Relaxed structures: Fm-3m Ag(100) on Pnma LaLuO3(001)

6 cells of Ag(100) on 1 of LaLuO3(001), with [011] along [100]; the film is strained by +3.2% and −4.2% in the plane and +0.7% along its normal. The learned potential PET-MAD placed the film on the substrate, for up to three pairs of terminations. DFT then relaxed up to 6 Å on each side of the interface, with the rest of the substrate held and the rest of the film rigid, and the same atoms of each slab alone.

The interface (36 Ag, 14 La, 14 Lu and 42 O atoms), relaxed in r2SCAN+rVV10:
106
Lattice="5.9562 0 0 0 8.2952 0 0 0 44.8" pbc="T T F"
O 2.163 0.174 6.744
O 2.163 3.971 6.743
O 0.392 6.22 7.14
La 2.839 6.222 7.324
La 3.184 2.075 7.496
Lu 0.202 4.17 7.615
Lu 0.203 8.272 7.619
O 5.607 2.073 7.829
O 4.219 4.7 8.678
O 4.22 7.737 8.679
O 1.04 4.445 9.493
O 1.039 7.994 9.497
O 2.705 2.074 9.753
La 5.629 6.217 10.32
Lu 3 4.162 10.418
Lu 3 8.28 10.419
La 0.314 2.074 10.546
O 3.257 6.222 11.124
O 4.749 0.563 11.6
O 4.751 3.589 11.597
O 1.803 0.511 12.2
O 1.803 3.636 12.2
O 0.281 6.221 12.658
Lu 0 0 13.331
La 3.267 2.074 13.251
Lu 0 4.148 13.331
La 2.689 6.221 13.41
O 5.675 2.074 14.004
O 4.153 4.659 14.462
O 4.153 7.784 14.462
O 1.175 4.659 15.089
O 1.175 7.784 15.089
O 2.696 2.074 15.547
La 5.667 6.221 16.14
Lu 2.978 0 16.22
Lu 2.978 4.148 16.22
La 0.289 2.074 16.299
O 3.26 6.221 16.893
O 4.781 0.511 17.351
O 4.781 3.636 17.351
O 1.803 0.511 17.978
O 1.803 3.636 17.978
O 0.281 6.221 18.436
La 3.267 2.074 19.029
Lu 0 0 19.109
Lu 0 4.148 19.109
La 2.689 6.221 19.188
O 5.675 2.074 19.782
O 4.153 4.659 20.239
O 4.153 7.784 20.239
O 1.184 4.667 20.855
O 1.185 7.775 20.854
O 2.715 2.074 21.348
La 5.671 6.221 21.927
Lu 2.97 0.007 21.992
Lu 2.97 4.14 21.992
La 0.297 2.075 22.087
O 3.241 6.222 22.624
O 4.844 0.407 23.043
O 4.845 3.743 23.044
O 1.743 0.508 23.753
O 1.744 3.64 23.753
O 0.282 6.222 24.35
Lu 5.837 0.024 24.855
La 3.176 2.073 24.905
Lu 5.837 4.125 24.856
La 2.736 6.222 24.888
O 5.583 2.075 25.391
O 3.877 4.398 25.662
O 3.876 8.047 25.66
Ag 1.409 2.088 27.848
Ag 4.358 4.843 27.825
Ag 4.361 7.627 27.825
Ag 4.471 2.088 27.878
Ag 1.342 4.856 27.865
Ag 1.345 7.615 27.865
Ag 2.893 0.71 29.857
Ag 5.859 0.698 29.899
Ag 2.892 3.466 29.857
Ag 5.859 3.477 29.899
Ag 2.881 6.235 29.863
Ag 5.794 6.235 29.858
Ag 1.396 2.087 31.929
Ag 4.364 2.087 31.944
Ag 1.386 4.859 31.913
Ag 4.354 4.851 31.944
Ag 1.386 7.612 31.912
Ag 4.355 7.62 31.944
Ag 2.873 0.705 33.987
Ag 5.851 0.705 33.987
Ag 2.873 3.47 33.987
Ag 5.851 3.47 33.987
Ag 2.873 6.235 33.987
Ag 5.851 6.235 33.987
Ag 1.382 2.081 36.047
Ag 4.36 2.081 36.047
Ag 1.382 4.846 36.047
Ag 4.36 4.846 36.047
Ag 1.382 7.611 36.047
Ag 4.36 7.611 36.047
Ag 2.868 0.701 38.069
Ag 5.846 0.701 38.069
Ag 2.868 3.466 38.069
Ag 5.846 3.466 38.069
Ag 2.868 6.231 38.069
Ag 5.846 6.231 38.069

The slab of Pnma LaLuO3(001) alone (14 La, 14 Lu and 42 O atoms), relaxed in r2SCAN+rVV10:
70
Lattice="5.9562 0 0 0 8.2952 0 0 0 32" pbc="T T F"
O 2.163 0.174 6.524
O 2.163 3.971 6.524
O 0.392 6.22 6.92
La 2.839 6.222 7.105
La 3.184 2.075 7.277
Lu 0.202 4.17 7.396
Lu 0.203 8.272 7.4
O 5.607 2.073 7.609
O 4.219 4.7 8.459
O 4.22 7.737 8.46
O 1.04 4.445 9.274
O 1.039 7.994 9.278
O 2.705 2.074 9.534
La 5.629 6.217 10.101
Lu 3 4.162 10.199
Lu 3 8.28 10.199
La 0.314 2.074 10.327
O 3.257 6.222 10.904
O 4.749 0.563 11.38
O 4.751 3.589 11.378
O 1.803 0.511 11.981
O 1.803 3.636 11.981
O 0.281 6.221 12.439
La 3.267 2.074 13.032
Lu 0 0 13.112
Lu 0 4.148 13.112
La 2.689 6.221 13.191
O 5.675 2.074 13.784
O 4.153 4.659 14.242
O 4.153 7.784 14.242
O 1.175 4.659 14.87
O 1.175 7.784 14.87
O 2.696 2.074 15.328
La 5.667 6.221 15.921
Lu 2.978 0 16
Lu 2.978 4.148 16
La 0.289 2.074 16.08
O 3.26 6.221 16.673
O 4.781 0.511 17.131
O 4.781 3.636 17.131
O 1.803 0.511 17.759
O 1.803 3.636 17.759
O 0.281 6.221 18.216
La 3.267 2.074 18.81
Lu 0 0 18.889
Lu 0 4.148 18.889
La 2.689 6.221 18.969
O 5.675 2.074 19.562
O 4.153 4.659 20.02
O 4.153 7.784 20.02
O 1.192 4.689 20.629
O 1.192 7.753 20.629
O 2.712 2.074 21.121
La 5.662 6.221 21.69
Lu 2.958 0.007 21.784
Lu 2.958 4.141 21.784
La 0.315 2.073 21.884
O 3.255 6.221 22.445
O 4.87 0.346 22.763
O 4.87 3.801 22.763
O 1.723 0.517 23.52
O 1.724 3.629 23.52
O 0.319 6.221 24.355
Lu 5.768 0.036 24.593
Lu 5.767 4.11 24.593
La 2.788 6.221 24.71
La 3.149 2.073 24.792
O 5.639 2.073 25.091
O 3.814 4.322 25.456
O 3.814 8.12 25.457

The strained slab of Fm-3m Ag(100) alone (36 Ag atoms), relaxed in r2SCAN+rVV10:
36
Lattice="5.9562 0 0 0 8.2952 0 0 0 24" pbc="T T F"
Ag 1.365 2.097 6.889
Ag 4.343 2.097 6.889
Ag 1.365 4.862 6.889
Ag 4.343 4.862 6.889
Ag 1.365 7.627 6.889
Ag 4.343 7.627 6.889
Ag 2.857 0.713 8.912
Ag 5.835 0.713 8.912
Ag 2.857 3.478 8.912
Ag 5.835 3.478 8.912
Ag 2.857 6.243 8.912
Ag 5.835 6.243 8.912
Ag 1.368 2.096 10.971
Ag 4.346 2.096 10.971
Ag 1.368 4.861 10.971
Ag 4.346 4.861 10.971
Ag 1.368 7.626 10.971
Ag 4.346 7.626 10.971
Ag 2.858 0.715 13.029
Ag 5.836 0.715 13.029
Ag 2.858 3.48 13.029
Ag 5.836 3.48 13.029
Ag 2.858 6.245 13.029
Ag 5.836 6.245 13.029
Ag 1.367 2.091 15.089
Ag 4.345 2.091 15.089
Ag 1.367 4.856 15.089
Ag 4.345 4.856 15.089
Ag 1.367 7.621 15.089
Ag 4.345 7.621 15.089
Ag 2.853 0.71 17.111
Ag 5.831 0.71 17.111
Ag 2.853 3.475 17.111
Ag 5.831 3.475 17.111
Ag 2.853 6.24 17.111
Ag 5.831 6.24 17.111
